Relaxed structures from a DFT study of gaseous WCl3Br; name: bromotrichlorotungsten

They can include metastable forms and fragments. An ion may have rearranged or come apart. Learned potentials proposed many of the starting structures.

The neutral form of WCl3Br (1 Br, 3 Cl and 1 W atoms, triplet), relaxed in ωB97X-D3(BJ):
5
pbc="F F F"
W -0.024 -0.006 -0.04
Cl 0.43 -2.058 -0.823
Cl -2.214 0.192 0.4
Cl 0.616 1.553 -1.52
Br 1.191 0.319 1.984

The cation of WCl3Br (1 Br, 3 Cl and 1 W atoms, charge +1, doublet), relaxed in ωB97X-D3(BJ):
5
pbc="F F F"
W -0.025 -0.01 0.036
Cl -1.073 -1.912 -0.113
Cl -1.111 1.627 0.972
Cl 1.761 -0.357 1.233
Br 0.449 0.653 -2.128

The anion of WCl3Br (1 Br, 3 Cl and 1 W atoms, charge -1, quartet), relaxed in ωB97X-D3(BJ):
5
pbc="F F F"
W -0.017 -0.002 -0.027
Cl 0.029 -2.205 -0.816
Cl -2.331 -0.159 0.296
Cl 0.852 1.74 -1.32
Br 1.467 0.625 1.867
